Relaxed point defects in RaB6 (Pm-3m)

Each is one defect in a periodic cell, named by the atoms that it adds and removes. Nearby atoms may have rearranged, and its site needn't be the most stable one. Unless it was free, the lattice is the bulk crystal's, which may come from another functional.

One Ra vacancy (B54Ra8, charge -2), relaxed in r2SCAN+rVV10:
62
Lattice="0 -4.3124 -8.6248 -8.6248 0 4.3124 -4.3124 8.6248 0" pbc="T T T"
B -2.141 -2.168 -7.737
B -2.139 -3.419 -6.485
B -5.207 -2.153 -6.471
B -3.416 -2.16 -6.477
B -0.887 -2.165 -6.485
B -2.156 -0.899 -6.473
B -6.463 0.898 -6.472
B -2.154 0.901 -6.473
B -5.197 2.176 -6.483
B -3.422 2.171 -6.489
B -6.454 3.423 -6.487
B -6.484 -2.17 -5.209
B -2.155 -2.158 -5.216
B -6.466 2.158 -5.217
Ra -4.313 4.325 -4.354
Ra -8.631 -0.038 -4.319
Ra -4.309 -0.009 -4.32
Ra -8.657 4.318 -4.327
B -6.481 -2.166 -3.424
B -2.153 -2.157 -3.417
B -10.791 2.174 -3.425
B -6.466 2.157 -3.422
B -2.155 2.156 -3.419
B -7.737 -2.171 -2.177
B -5.208 -2.152 -2.158
B -6.47 -0.898 -2.16
B -6.465 0.895 -2.158
B -9.52 2.162 -2.157
B -7.733 2.152 -2.165
B -5.202 2.161 -2.156
B -3.415 2.152 -2.162
B -10.795 3.425 -2.174
B -6.469 3.418 -2.162
B -10.793 5.208 -2.173
B -6.464 5.211 -2.159
B -7.726 6.465 -2.161
B -2.14 -0.894 -2.146
B -2.139 0.89 -2.147
B -5.197 6.484 -2.142
B -2.143 2.141 -0.895
B -10.781 2.159 -0.902
B -6.469 2.156 -0.899
B -10.782 6.471 -0.902
B -6.453 6.479 -0.895
Ra -8.627 -0.013 0.034
Ra -4.275 -0.008 0.009
Ra -8.625 4.325 0
Ra -4.304 4.354 0
B -6.469 2.156 0.897
B -10.778 6.471 0.897
B -6.45 6.483 0.889
B -6.482 0.89 2.166
B -9.513 2.144 2.167
B -7.738 2.139 2.164
B -10.781 3.413 2.153
B -6.471 3.415 2.152
B -10.778 5.213 2.155
B -12.047 6.48 2.165
B -9.517 6.474 2.158
B -7.727 6.465 2.15
B -10.794 7.733 2.165
B -10.793 6.483 3.417

One B vacancy (B53Ra9, charge +1), relaxed in r2SCAN+rVV10:
62
Lattice="0 -4.3124 -8.6248 -8.6248 0 4.3124 -4.3124 8.6248 0" pbc="T T T"
B -2.202 -2.147 -7.785
B -2.2 -3.468 -6.465
B -3.385 -2.16 -6.478
B -5.209 -2.148 -6.465
B -1.173 -2.141 -6.464
B -2.214 -0.83 -6.461
B -6.457 0.895 -6.472
B -2.176 0.91 -6.459
B -5.204 2.167 -6.463
B -3.424 2.166 -6.473
B -6.485 3.402 -6.465
B -6.451 -2.154 -5.201
B -6.469 2.155 -5.207
B -2.208 -2.156 -5.147
Ra -8.602 -0.004 -4.308
Ra -4.349 0.008 -4.278
Ra -8.611 4.261 -4.326
Ra -4.297 4.326 -4.319
B -6.397 -2.278 -3.442
B -2.166 -2.158 -3.401
B -10.795 2.148 -3.418
B -6.464 2.164 -3.42
B -2.145 2.157 -3.417
B -10.683 5.155 -2.306
B -6.457 0.894 -2.162
B -2.15 0.897 -2.157
B -7.73 2.141 -2.158
B -5.195 2.165 -2.166
B -3.418 2.161 -2.169
B -10.769 3.414 -2.158
B -6.473 3.421 -2.161
B -6.466 5.206 -2.159
B -7.736 6.461 -2.152
B -5.203 6.475 -2.164
B -5.203 -2.164 -2.135
B -2.161 -0.887 -2.145
B -9.513 2.147 -2.145
B -6.402 -0.863 -2.036
B -10.776 2.155 -0.889
B -6.471 2.171 -0.899
B -2.166 2.164 -0.912
B -6.469 6.479 -0.894
B -6.375 -2.009 -0.846
Ra -8.612 0.003 0.01
Ra -4.299 0.001 -0.002
Ra -8.637 4.322 -0.013
Ra -4.339 4.335 -0.023
B -6.457 2.167 0.887
B -10.767 6.467 0.898
B -6.466 6.472 0.892
B -12.044 6.47 2.144
B -6.46 0.889 2.151
B -9.508 2.167 2.163
B -7.712 2.15 2.161
B -10.777 3.425 2.156
B -6.452 3.426 2.153
B -10.774 5.203 2.159
B -7.735 6.45 2.152
B -9.51 6.455 2.168
B -10.784 7.728 2.169
B -10.786 6.46 3.421
Ra -12.924 8.62 4.304

One B vacancy (B53Ra9, charge +3), relaxed in r2SCAN+rVV10:
62
Lattice="0 -4.3124 -8.6248 -8.6248 0 4.3124 -4.3124 8.6248 0" pbc="T T T"
B -2.221 -2.151 -7.797
B -2.217 -3.475 -6.47
B -3.386 -2.148 -6.466
B -1.231 -2.135 -6.46
B -2.22 -0.806 -6.471
B -6.455 0.896 -6.463
B -2.175 0.942 -6.48
B -5.205 2.181 -6.471
B -3.428 2.197 -6.475
B -6.494 3.402 -6.466
B -5.205 -2.152 -6.436
B -6.467 -2.157 -5.177
B -6.478 2.157 -5.208
B -2.224 -2.152 -5.132
Ra -8.628 0.007 -4.325
Ra -4.298 0.067 -4.327
Ra -8.624 4.26 -4.326
Ra -4.321 4.303 -4.315
B -2.177 -2.169 -3.401
B -6.341 -2.137 -3.418
B -6.481 2.146 -3.419
B -10.792 2.168 -3.436
B -2.148 2.156 -3.421
B -6.325 -0.87 -2.19
B -6.472 0.878 -2.155
B -2.154 0.888 -2.166
B -7.737 2.135 -2.162
B -5.193 2.141 -2.16
B -3.426 2.144 -2.17
B -10.775 3.443 -2.16
B -6.469 5.189 -2.162
B -5.204 6.469 -2.165
B -5.133 -2.151 -2.137
B -2.157 -0.89 -2.148
B -9.505 2.176 -2.149
B -6.477 3.404 -2.146
B -10.633 5.185 -2.148
B -7.725 6.459 -2.145
B -10.78 2.176 -0.894
B -6.464 2.158 -0.886
B -2.178 2.162 -0.915
B -10.639 6.438 -0.872
B -6.458 6.473 -0.887
Ra -8.618 0.007 0.007
Ra -4.312 0.013 0.013
Ra -0.007 0.003 -0.001
Ra -8.579 4.276 0.048
Ra -4.337 4.333 -0.022
B -6.455 2.15 0.913
B -10.788 6.461 0.875
B -6.463 6.461 0.89
B -10.791 3.418 2.149
B -10.79 5.197 2.14
B -12.059 6.46 2.127
B -9.513 6.457 2.138
B -7.74 6.451 2.137
B -6.465 0.881 2.168
B -9.513 2.16 2.176
B -7.718 2.152 2.183
B -6.458 3.425 2.178
B -10.795 7.73 2.157
B -10.794 6.471 3.397

One B vacancy (B53Ra9, charge +2, atomic moments summing to 0.6 μB), relaxed in r2SCAN+rVV10:
62
Lattice="0 -4.3124 -8.6248 -8.6248 0 4.3124 -4.3124 8.6248 0" pbc="T T T"
B -2.212 -2.15 -7.792
B -2.209 -3.473 -6.466
B -5.207 -2.15 -6.451
B -3.384 -2.154 -6.471
B -1.208 -2.138 -6.462
B -2.218 -0.817 -6.466
B -6.457 0.896 -6.468
B -2.178 0.927 -6.468
B -5.204 2.175 -6.466
B -3.427 2.183 -6.473
B -6.489 3.401 -6.466
B -6.455 -2.154 -5.188
B -6.473 2.154 -5.208
B -2.216 -2.154 -5.138
Ra -8.614 -0.001 -4.32
Ra -4.318 0.036 -4.304
Ra -8.614 4.26 -4.328
Ra -4.312 4.317 -4.313
B -6.367 -2.211 -3.426
B -2.171 -2.161 -3.4
B -10.795 2.16 -3.426
B -6.473 2.154 -3.419
B -2.147 2.157 -3.419
B -6.471 0.884 -2.158
B -2.151 0.893 -2.162
B -7.735 2.138 -2.159
B -5.196 2.148 -2.163
B -3.422 2.151 -2.17
B -10.776 3.431 -2.157
B -6.474 3.41 -2.153
B -10.662 5.179 -2.236
B -6.468 5.198 -2.159
B -5.204 6.472 -2.164
B -5.163 -2.159 -2.139
B -6.368 -0.879 -2.104
B -2.159 -0.889 -2.146
B -9.512 2.164 -2.146
B -7.727 6.459 -2.148
B -10.779 2.165 -0.891
B -6.47 2.162 -0.891
B -2.172 2.163 -0.914
B -10.662 6.535 -0.867
B -6.463 6.475 -0.89
Ra -8.614 0.002 0.01
Ra -4.301 0.007 0.008
Ra -8.604 4.3 0.019
Ra -4.34 4.336 -0.024
B -6.457 2.159 0.901
B -10.777 6.464 0.885
B -6.463 6.467 0.891
B -10.782 5.202 2.149
B -12.05 6.467 2.133
B -7.737 6.451 2.143
B -6.463 0.886 2.162
B -9.51 2.163 2.169
B -7.714 2.153 2.175
B -10.784 3.422 2.151
B -6.452 3.427 2.165
B -9.512 6.456 2.151
B -10.788 7.729 2.159
B -10.79 6.468 3.407
Ra -8.623 -0.002 4.306

One interstitial Ra atom (B54Ra10, charge +2), loosely relaxed in r2SCAN+rVV10:
64
Lattice="0 -4.3124 -8.6248 -8.6248 0 4.3124 -4.3124 8.6248 0" pbc="T T T"
B -2.182 -2.083 -7.718
B -2.156 -3.364 -6.469
B -5.2 -2.133 -6.467
B -3.426 -2.122 -6.46
B -0.884 -2.123 -6.469
B -6.468 0.892 -6.508
B -5.195 2.134 -6.488
B -3.421 2.145 -6.48
B -6.465 3.376 -6.478
B -2.153 -0.88 -6.441
B -2.146 0.843 -6.371
B -6.474 -1.934 -5.28
B -2.133 -2.113 -5.212
B -6.439 2.093 -5.23
Ra -8.627 0.001 -4.315
Ra -4.298 -0.003 -4.32
Ra -10.777 4.325 -4.318
Ra -7.929 4.313 -4.31
Ra -4.289 4.313 -4.332
B -2.127 -2.126 -3.411
B -6.469 -1.932 -3.363
B -10.77 1.945 -3.353
B -6.433 2.111 -3.402
B -2.176 2.127 -3.419
B -7.738 -2.151 -2.165
B -5.193 -2.166 -2.165
B -2.191 -0.898 -2.18
B -2.198 0.914 -2.172
B -9.496 2.156 -2.15
B -5.182 2.155 -2.153
B -3.437 2.168 -2.168
B -7.736 6.463 -2.165
B -5.196 6.485 -2.159
B -6.455 -0.834 -2.052
B -6.448 0.909 -2.108
B -7.708 2.152 -2.148
B -6.421 3.41 -2.147
B -6.43 5.221 -2.145
B -10.775 3.349 -1.956
B -10.782 5.267 -1.961
B -6.443 2.194 -0.903
B -2.186 2.215 -0.92
B -6.494 6.45 -0.914
B -10.777 6.55 -0.857
B -10.786 2.061 -0.841
Ra -8.632 0.015 -0.003
Ra -4.33 0.01 0.011
Ra -0.691 0.027 -0.022
Ra -8.617 4.31 -0.008
Ra -4.317 4.325 -0.007
B -6.458 2.266 0.831
B -10.78 6.399 0.849
B -6.488 6.438 0.889
B -6.47 0.976 1.946
B -10.791 5.158 2.044
B -10.775 7.682 1.954
B -9.536 2.172 2.139
B -7.748 2.168 2.141
B -10.796 3.415 2.096
B -6.474 3.482 2.051
B -7.736 6.448 2.145
B -12.052 6.491 2.158
B -9.507 6.475 2.157
B -10.776 6.256 3.355

One interstitial B atom (B55Ra9, charge +1), loosely relaxed in r2SCAN+rVV10:
64
Lattice="0 -4.3124 -8.6248 -8.6248 0 4.3124 -4.3124 8.6248 0" pbc="T T T"
B -2.074 -2.179 -7.767
B -5.153 -2.169 -6.571
B -2.159 -3.452 -6.494
B -3.381 -2.179 -6.524
B -0.856 -2.177 -6.475
B -2.158 -0.902 -6.492
B -6.46 0.869 -6.498
B -2.163 0.887 -6.488
B -5.208 2.131 -6.494
B -3.441 2.121 -6.486
B -6.47 3.391 -6.491
B -6.346 -2.178 -5.294
B -2.109 -2.178 -5.221
B -6.464 2.121 -5.235
Ra -8.641 0.082 -4.4
Ra -4.306 0.004 -4.335
Ra -4.349 4.171 -4.255
Ra -8.613 4.272 -4.34
B -6.362 -2.173 -3.579
B -2.151 -2.182 -3.452
B -10.803 2.15 -3.43
B -6.475 2.114 -3.435
B -2.152 2.143 -3.421
B -7.851 -2.181 -2.943
B -5.26 -2.178 -2.184
B -6.6 -0.961 -2.18
B -2.175 -0.925 -2.185
B -6.531 0.855 -2.173
B -2.152 0.87 -2.173
B -7.756 2.147 -2.181
B -5.222 2.109 -2.156
B -9.539 2.172 -2.17
B -10.85 3.414 -2.178
B -6.486 3.379 -2.177
B -10.912 5.225 -2.182
B -6.483 5.173 -2.185
B -7.755 6.434 -2.206
B -5.213 6.438 -2.201
B -3.415 2.115 -2.147
B -7.846 -2.184 -1.419
B -10.795 2.149 -0.91
B -6.487 2.119 -0.919
B -2.119 2.131 -0.907
B -6.484 6.433 -0.931
B -10.67 6.439 -0.784
Ra -4.342 8.492 -0.096
Ra -4.294 -0.027 -0.019
Ra -8.646 0.083 0.041
Ra -8.611 4.276 -0.014
Ra -4.318 4.297 -0.028
B -6.442 2.135 0.849
B -10.685 6.443 0.929
B -6.476 6.442 0.868
B -6.439 0.871 2.119
B -7.693 2.133 2.131
B -10.78 3.392 2.149
B -6.448 3.401 2.119
B -10.775 5.183 2.145
B -12.033 6.437 2.123
B -7.727 6.44 2.141
B -10.768 7.71 2.137
B -9.499 2.138 2.157
B -9.496 6.45 2.204
B -10.787 6.453 3.414

One interstitial B atom (B55Ra9, charge +3), loosely relaxed in r2SCAN+rVV10:
64
Lattice="0 -4.3124 -8.6248 -8.6248 0 4.3124 -4.3124 8.6248 0" pbc="T T T"
B -2.148 -2.147 -7.76
B -2.123 -3.421 -6.501
B -3.403 -2.174 -6.474
B -0.881 -2.155 -6.492
B -2.15 -0.878 -6.492
B -2.143 0.943 -6.538
B -5.195 2.137 -6.497
B -3.427 2.176 -6.534
B -6.457 3.376 -6.493
B -5.185 -2.214 -6.432
B -6.453 0.846 -6.426
B -2.138 -2.157 -5.228
B -6.442 2.12 -5.212
B -6.47 -2.367 -5.133
Ra -8.421 4.206 -4.406
Ra -8.65 0.014 -4.349
Ra -4.268 0.036 -4.343
Ra -4.335 4.288 -4.31
B -10.88 5.108 -3.632
B -10.78 2.174 -3.516
B -2.15 2.187 -3.461
B -2.158 -2.165 -3.447
B -6.418 -1.95 -3.364
B -6.443 2.126 -3.406
B -10.787 3.486 -2.376
B -2.183 -0.912 -2.193
B -2.171 0.89 -2.216
B -7.726 2.149 -2.171
B -3.422 2.149 -2.177
B -9.502 2.192 -2.214
B -5.191 2.151 -2.152
B -6.473 5.18 -2.174
B -7.733 6.447 -2.18
B -5.215 6.439 -2.195
B -7.753 -2.12 -2.142
B -5.143 -2.099 -2.103
B -6.461 -0.845 -2.107
B -6.462 0.902 -2.12
B -6.462 3.405 -2.142
B -10.745 5.26 -2.031
B -10.784 2.233 -0.952
B -6.465 2.152 -0.866
B -2.16 2.158 -0.93
B -6.492 6.425 -0.916
B -10.778 6.497 -0.876
Ra -4.557 8.483 -0.144
Ra -8.644 0.016 -0.005
Ra -4.283 0.001 0.014
Ra -8.591 4.281 0.027
Ra -4.312 4.284 -0.018
B -6.459 2.098 0.946
B -10.78 6.447 0.875
B -6.478 6.393 0.885
B -9.517 2.142 2.148
B -10.78 3.409 2.118
B -10.782 5.179 2.114
B -12.056 6.435 2.113
B -9.514 6.439 2.13
B -7.729 6.427 2.135
B -10.783 7.687 2.118
B -6.453 0.798 2.179
B -7.741 2.104 2.17
B -6.463 3.357 2.25
B -10.788 6.436 3.366

One interstitial B atom (B55Ra9, charge +2, atomic moments summing to 0.6 μB), loosely relaxed in r2SCAN+rVV10:
64
Lattice="0 -4.3124 -8.6248 -8.6248 0 4.3124 -4.3124 8.6248 0" pbc="T T T"
B -2.148 -2.165 -7.749
B -2.134 -3.434 -6.487
B -5.182 -2.187 -6.469
B -3.405 -2.175 -6.478
B -0.887 -2.159 -6.489
B -2.151 -0.901 -6.485
B -2.148 0.9 -6.496
B -5.198 2.13 -6.479
B -3.422 2.155 -6.504
B -6.458 3.377 -6.482
B -6.46 0.856 -6.449
B -6.464 -2.227 -5.206
B -2.145 -2.171 -5.223
B -6.454 2.115 -5.212
Ra -8.443 4.187 -4.376
Ra -8.672 0.022 -4.342
Ra -4.247 0.035 -4.338
Ra -4.316 4.276 -4.317
B -6.512 -3.345 -3.877
B -10.78 2.146 -3.456
B -2.157 -2.176 -3.438
B -6.441 -1.865 -3.373
B -6.449 2.125 -3.404
B -2.15 2.146 -3.435
B -2.174 -0.92 -2.18
B -2.164 0.878 -2.18
B -7.725 2.142 -2.158
B -3.418 2.138 -2.167
B -9.503 2.167 -2.18
B -10.776 3.401 -2.218
B -10.771 5.2 -2.181
B -6.473 5.18 -2.167
B -7.735 6.446 -2.183
B -5.214 6.436 -2.183
B -7.759 -2.118 -2.146
B -5.16 -2.111 -2.125
B -6.464 -0.83 -2.093
B -6.459 0.907 -2.114
B -5.189 2.149 -2.148
B -6.46 3.403 -2.148
B -10.776 2.15 -0.915
B -2.151 2.142 -0.914
B -6.46 2.159 -0.875
B -6.489 6.425 -0.913
B -10.781 6.458 -0.927
Ra -4.508 8.482 -0.086
Ra -8.648 0.007 0.006
Ra -4.285 -0.005 0.012
Ra -8.618 4.28 0.001
Ra -4.302 4.291 -0.015
B -6.461 2.145 0.919
B -10.782 6.435 0.869
B -6.477 6.412 0.889
B -7.744 2.125 2.143
B -10.781 3.398 2.133
B -10.784 5.181 2.127
B -12.055 6.439 2.123
B -9.516 6.444 2.133
B -7.731 6.426 2.137
B -10.783 7.697 2.125
B -6.461 0.837 2.169
B -9.515 2.138 2.151
B -6.461 3.392 2.201
B -10.786 6.447 3.383

Ra in place of one B atom (B53Ra10, charge +1), loosely relaxed in r2SCAN+rVV10:
63
Lattice="0 -4.3124 -8.6248 -8.6248 0 4.3124 -4.3124 8.6248 0" pbc="T T T"
B -2.382 -2.167 -7.832
B -2.371 -3.48 -6.481
B -5.249 -2.157 -6.489
B -3.535 -2.125 -6.467
B -2.437 -0.7 -6.508
B -6.44 0.9 -6.467
B -2.239 0.965 -6.49
B -5.192 2.218 -6.476
B -3.419 2.269 -6.477
B -6.505 3.421 -6.48
B -1.648 -2.031 -6.41
B -6.422 -2.156 -5.207
B -6.45 2.165 -5.208
B -2.42 -2.2 -5.063
Ra -8.619 0.085 -4.383
Ra -4.309 0.14 -4.307
Ra -8.647 4.255 -4.31
Ra -4.326 4.194 -4.186
B -5.977 -1.967 -3.562
B -2.198 -2.188 -3.406
B -10.765 2.17 -3.438
B -6.457 2.155 -3.417
B -2.131 2.153 -3.429
Ra -8.087 -2.576 -2.461
B -5.067 -2.149 -2.168
B -2.165 -0.915 -2.19
B -2.159 0.877 -2.181
B -9.493 2.124 -2.166
B -7.715 2.116 -2.156
B -5.186 2.19 -2.151
B -3.411 2.158 -2.174
B -6.476 3.411 -2.154
B -6.468 5.166 -2.161
B -5.207 6.417 -2.223
B -6.214 -0.823 -2.114
B -6.381 0.894 -2.145
B -10.682 3.425 -2.144
B -7.668 6.424 -2.143
B -10.255 5.066 -1.969
B -2.189 2.143 -0.915
B -10.761 2.158 -0.893
B -6.463 2.154 -0.887
B -6.464 6.435 -0.902
B -10.481 6.519 -0.822
Ra -4.37 8.339 -0.319
Ra -4.359 4.345 -0.055
Ra -8.607 -0.004 -0.012
Ra -4.293 -0.008 -0.011
Ra -8.551 4.258 0.085
B -6.486 2.144 0.886
B -10.669 6.465 0.877
B -6.464 6.463 0.885
B -6.439 0.871 2.147
B -10.752 3.407 2.147
B -6.466 3.423 2.146
B -10.744 5.182 2.143
B -12.002 6.424 2.078
B -10.747 7.714 2.136
B -9.506 2.133 2.177
B -7.73 2.142 2.19
B -9.482 6.445 2.176
B -7.72 6.453 2.158
B -10.766 6.45 3.404

Ra in place of one B atom (B53Ra10, charge +3), loosely relaxed in r2SCAN+rVV10:
63
Lattice="0 -4.3124 -8.6248 -8.6248 0 4.3124 -4.3124 8.6248 0" pbc="T T T"
B -2.35 -2.172 -7.78
B -2.309 -3.476 -6.502
B -5.23 -2.16 -6.5
B -2.44 -0.71 -6.53
B -6.424 0.9 -6.46
B -2.243 0.96 -6.495
B -5.186 2.21 -6.477
B -3.418 2.26 -6.466
B -6.48 3.412 -6.484
B -3.521 -2.127 -6.439
B -1.609 -2.026 -6.326
B -6.349 -2.219 -5.207
B -6.434 2.162 -5.216
B -2.442 -2.226 -5.03
Ra -8.687 0.299 -4.528
Ra -4.337 0.074 -4.282
Ra -8.571 4.141 -4.343
Ra -4.289 4.257 -4.272
B -5.867 -2.389 -3.58
B -2.223 -2.199 -3.382
B -6.439 2.135 -3.406
B -2.127 2.149 -3.402
B -10.789 2.183 -3.433
Ra -8.103 -2.164 -2.785
B -2.147 -0.914 -2.176
B -2.159 0.88 -2.154
B -9.501 2.133 -2.159
B -3.416 2.153 -2.152
B -6.493 5.169 -2.158
B -5.216 6.421 -2.22
B -5.079 -2.092 -2.146
B -6.411 0.887 -2.123
B -7.725 2.108 -2.149
B -5.188 2.18 -2.143
B -10.69 3.436 -2.14
B -6.487 3.397 -2.148
B -10.372 5.116 -2.079
B -7.682 6.471 -2.126
B -6.117 -0.771 -1.882
B -2.182 2.146 -0.887
B -10.762 2.155 -0.888
B -6.485 2.151 -0.874
B -6.464 6.434 -0.897
B -10.575 6.446 -0.847
Ra -4.342 8.309 -0.25
Ra -4.359 4.332 -0.062
Ra -8.627 0.023 0.018
Ra -4.263 0.006 0.036
Ra -8.555 4.255 0.06
B -6.482 2.142 0.903
B -10.704 6.431 0.856
B -6.444 6.455 0.884
B -6.469 0.858 2.129
B -10.776 5.185 2.129
B -12.027 6.416 2.064
B -9.504 6.465 2.121
B -7.707 6.462 2.121
B -10.772 7.712 2.105
B -9.501 2.138 2.228
B -7.725 2.126 2.244
B -10.77 3.405 2.162
B -6.448 3.411 2.178
B -10.789 6.469 3.374

Ra in place of one B atom (B53Ra10, charge -1), loosely relaxed in r2SCAN+rVV10:
63
Lattice="0 -4.3124 -8.6248 -8.6248 0 4.3124 -4.3124 8.6248 0" pbc="T T T"
B -2.477 -2.156 -7.81
B -2.458 -3.476 -6.473
B -5.319 -2.159 -6.496
B -3.664 -2.166 -6.485
B -1.59 -2.122 -6.484
B -2.493 -0.811 -6.479
B -6.446 0.893 -6.482
B -2.23 0.901 -6.481
B -5.192 2.208 -6.474
B -3.408 2.227 -6.479
B -6.523 3.417 -6.485
B -6.443 -2.174 -5.185
B -6.452 2.158 -5.218
B -2.463 -2.163 -5.144
Ra -8.626 0.084 -4.415
Ra -4.333 0.046 -4.319
Ra -8.629 4.251 -4.305
Ra -4.315 4.173 -4.198
B -6.055 -2.174 -3.464
B -2.125 -2.158 -3.437
B -10.774 2.142 -3.435
B -6.463 2.143 -3.427
B -2.154 2.155 -3.427
Ra -8.139 -2.165 -2.166
B -4.892 -2.166 -2.161
B -6.047 -0.872 -2.174
B -2.079 -0.897 -2.181
B -6.367 0.856 -2.162
B -2.152 0.885 -2.158
B -9.501 2.089 -2.166
B -7.717 2.077 -2.172
B -3.432 2.148 -2.187
B -5.195 2.17 -2.158
B -10.674 3.421 -2.168
B -6.463 3.404 -2.164
B -10.359 5.151 -2.169
B -6.39 5.192 -2.178
B -5.117 6.459 -2.215
B -7.574 6.454 -2.146
B -10.76 2.146 -0.901
B -6.477 2.138 -0.896
B -2.237 2.151 -0.906
B -10.354 6.436 -0.869
B -6.372 6.463 -0.911
Ra -4.296 8.513 -0.115
Ra -4.326 -0.019 -0.016
Ra -8.578 4.284 0.007
Ra -4.364 4.336 -0.042
Ra -8.634 0.105 0.086
B -6.534 2.148 0.888
B -10.655 6.45 0.855
B -6.428 6.473 0.873
B -10.747 5.191 2.143
B -11.986 6.447 2.078
B -7.714 6.438 2.135
B -10.751 7.719 2.129
B -6.502 0.877 2.153
B -7.774 2.148 2.207
B -9.539 2.157 2.193
B -10.786 3.414 2.152
B -6.507 3.417 2.156
B -9.474 6.452 2.16
B -10.759 6.453 3.398

Ra in place of one B atom (B53Ra10, charge +2, atomic moments summing to 0.6 μB), loosely relaxed in r2SCAN+rVV10:
63
Lattice="0 -4.3124 -8.6248 -8.6248 0 4.3124 -4.3124 8.6248 0" pbc="T T T"
B -2.384 -2.152 -7.8
B -2.333 -3.503 -6.494
B -5.248 -2.167 -6.503
B -3.544 -2.142 -6.451
B -2.447 -0.737 -6.51
B -6.434 0.89 -6.467
B -2.238 0.941 -6.483
B -5.187 2.194 -6.477
B -3.417 2.238 -6.471
B -6.488 3.402 -6.479
B -1.64 -2.071 -6.363
B -6.385 -2.214 -5.206
B -6.437 2.152 -5.214
B -2.449 -2.184 -5.039
Ra -8.697 0.245 -4.535
Ra -4.333 0.075 -4.301
Ra -8.572 4.158 -4.327
Ra -4.303 4.273 -4.289
B -5.878 -2.387 -3.595
B -2.201 -2.179 -3.386
B -6.441 2.136 -3.416
B -10.789 2.172 -3.432
B -2.137 2.151 -3.418
Ra -8.095 -2.139 -2.634
B -5.051 -2.107 -2.166
B -2.14 -0.9 -2.164
B -2.161 0.885 -2.157
B -9.502 2.109 -2.162
B -7.723 2.107 -2.155
B -5.187 2.184 -2.159
B -3.42 2.157 -2.17
B -6.479 3.404 -2.155
B -6.477 5.177 -2.159
B -5.2 6.437 -2.204
B -6.404 0.886 -2.128
B -10.687 3.42 -2.144
B -10.349 5.103 -2.107
B -7.662 6.477 -2.123
B -6.071 -0.763 -1.895
B -10.764 2.152 -0.89
B -6.481 2.153 -0.879
B -2.191 2.155 -0.898
B -6.445 6.446 -0.889
B -10.501 6.456 -0.827
Ra -4.326 8.385 -0.208
Ra -8.64 0.013 0.02
Ra -4.254 0.007 0.041
Ra -8.568 4.261 0.049
Ra -4.361 4.329 -0.041
B -6.489 2.142 0.888
B -10.693 6.433 0.866
B -6.446 6.455 0.883
B -6.479 0.859 2.127
B -10.779 5.187 2.135
B -12.023 6.431 2.082
B -9.504 6.462 2.143
B -7.713 6.453 2.128
B -10.773 7.715 2.115
B -9.512 2.145 2.2
B -7.734 2.128 2.209
B -10.776 3.411 2.15
B -6.454 3.408 2.17
B -10.786 6.465 3.389

B in place of one Ra atom (B55Ra8, charge +1), relaxed in r2SCAN+rVV10:
63
Lattice="0 -4.3124 -8.6248 -8.6248 0 4.3124 -4.3124 8.6248 0" pbc="T T T"
B -2.169 -2.153 -7.822
B -0.84 -2.308 -6.626
B -2.154 -3.502 -6.485
B -5.199 -2.181 -6.467
B -3.386 -2.208 -6.523
B -2.099 -0.936 -6.548
B -6.481 0.869 -6.495
B -2.151 0.883 -6.526
B -5.216 2.133 -6.51
B -3.461 2.113 -6.519
B -6.472 3.377 -6.508
B -2.105 -2.226 -5.267
B -6.532 -2.187 -5.239
B -6.478 2.128 -5.237
Ra -8.653 0.013 -4.397
Ra -4.29 -0.003 -4.36
Ra -8.646 4.257 -4.363
Ra -4.337 4.255 -4.296
B -6.532 -2.17 -3.453
B -2.138 -2.198 -3.461
B -10.808 2.15 -3.469
B -6.474 2.128 -3.441
B -2.174 2.141 -3.447
B -8.023 -3.131 -3.07
B -5.237 -2.205 -2.214
B -2.171 -0.916 -2.18
B -6.442 -0.85 -2.166
B -6.464 0.886 -2.174
B -2.159 0.87 -2.18
B -7.745 2.137 -2.177
B -5.205 2.141 -2.174
B -3.432 2.131 -2.189
B -9.532 2.168 -2.19
B -10.875 3.384 -2.199
B -6.478 3.394 -2.179
B -10.838 5.184 -2.165
B -6.482 5.179 -2.192
B -7.751 6.425 -2.227
B -5.22 6.468 -2.175
B -7.7 -1.985 -2.008
B -10.81 2.148 -0.922
B -6.469 2.137 -0.905
B -2.168 2.128 -0.94
B -10.746 6.471 -0.851
B -6.482 6.454 -0.931
Ra -4.338 4.342 -0.056
Ra -4.251 -0.019 -0.019
Ra -8.608 4.279 0.004
Ra -8.661 0.036 0.09
B -6.475 2.134 0.889
B -6.476 6.449 0.859
B -10.778 6.465 0.882
B -9.526 2.132 2.14
B -7.753 2.123 2.137
B -10.794 3.4 2.123
B -6.477 3.405 2.141
B -10.797 5.198 2.124
B -7.747 6.438 2.125
B -12.067 6.47 2.132
B -9.525 6.456 2.137
B -10.81 7.725 2.147
B -6.483 0.864 2.152
B -10.811 6.472 3.387
